Relaxed crystal structures

Ba3AlF9 (Pnma), relaxed in r2SCAN:
{"group": "Pnma", "cell": {"a": 10.072, "b": 5.543, "c": 14.835}, "sites": [["Ba", "4c", 0.053, 0.25, 0.1015], ["Ba", "4c", 0.1699, 0.25, 0.5429], ["Ba", "4c", 0.2653, 0.25, 0.8202], ["Al", "4c", 0.4788, 0.25, 0.1682], ["F", "4c", 0.1381, 0.25, 0.275], ["F", "4c", 0.3281, 0.25, 0.1011], ["F", "4c", 0.3601, 0.25, 0.6523], ["F", "8d", 0.0458, 0.0179, 0.4071], ["F", "8d", 0.0812, 0.5192, 0.7413], ["F", "8d", 0.1491, 0.0032, 0.9567]]}

Ba4OF6 (P-42m), relaxed in r2SCAN:
{"group": "P-42m", "cell": {"a": 6.236, "c": 6.049}, "sites": [["Ba", "4n", 0.2491, 0.2491, 0.2321], ["O", "1a", 0, 0, 0], ["F", "1b", 0.5, 0.5, 0.5], ["F", "1d", 0.5, 0.5, 0], ["F", "2e", 0.5, 0, 0], ["F", "2f", 0.5, 0, 0.5]]}
